Relaxed structures: Pnma Sb2Se3(101) on I4/mmm Ba2ZrO4(001)

1 cell of Sb2Se3(101) on 4 of Ba2ZrO4(001), with [010] along [010]; the film is strained by +4.8% and +0.1% in the plane and −1.8% along its normal. The learned potential PET-MAD placed the film on the substrate, for up to three pairs of terminations. DFT then relaxed up to 6 Å on each side of the interface, with the rest of the substrate held and the rest of the film rigid, and the same atoms of each slab alone.

The strained slab of Pnma Sb2Se3(101) alone (24 Sb and 36 Se atoms), relaxed in r2SCAN+rVV10:
60
Lattice="4.1816 0 0 0 16.7265 0 0 0 38.4" pbc="T T F"
Se 1.41 3.944 6.586
Se 3.499 0.849 7.739
Sb 3.499 3.451 8.185
Se 3.498 13.995 8.232
Sb 1.405 12.34 8.595
Sb 1.402 0.091 9.49
Se 3.499 9.909 9.529
Sb 1.405 7.825 10.132
Se 1.408 2.455 10.527
Se 3.5 6.05 10.819
Se 1.405 12.684 11.175
Se 3.5 16.201 11.622
Sb 3.481 10.873 11.917
Sb 3.494 1.901 12.532
Se 1.408 8.812 12.515
Sb 3.502 6.435 13.476
Se 1.411 4.705 13.583
Sb 1.407 15.308 13.933
Se 1.408 1.238 14.312
Se 1.408 12.125 14.568
Se 3.499 15.201 15.654
Se 3.501 9.352 15.912
Sb 3.5 12.008 16.289
Se 3.496 5.883 16.648
Sb 1.41 4.16 16.754
Se 3.496 1.822 17.708
Sb 1.406 8.692 17.697
Sb 1.407 16.447 18.309
Se 1.407 11.105 18.627
Se 3.504 14.67 19.04
Se 1.409 4.542 19.392
Se 3.5 8.106 19.796
Sb 3.5 2.763 20.121
Se 1.409 0.657 20.722
Sb 3.494 10.518 20.731
Sb 3.502 15.052 21.675
Se 1.411 13.322 21.783
Sb 1.407 7.197 22.132
Se 1.408 9.854 22.511
Se 1.408 4.015 22.767
Se 3.499 7.091 23.853
Se 3.501 1.241 24.111
Sb 3.5 3.897 24.488
Se 3.496 14.499 24.847
Sb 1.41 12.776 24.953
Sb 1.406 0.582 25.896
Se 3.496 10.438 25.907
Sb 1.387 8.365 26.508
Se 1.41 3.023 26.767
Se 3.498 6.551 27.226
Se 1.407 13.158 27.618
Se 3.504 0.045 27.896
Sb 3.486 11.398 28.302
Sb 3.493 2.417 28.921
Se 1.407 9.315 28.896
Sb 3.496 6.866 29.814
Se 1.408 5.22 30.2
Sb 1.412 15.786 30.212
Se 1.411 1.67 30.672
Se 3.503 15.266 31.793
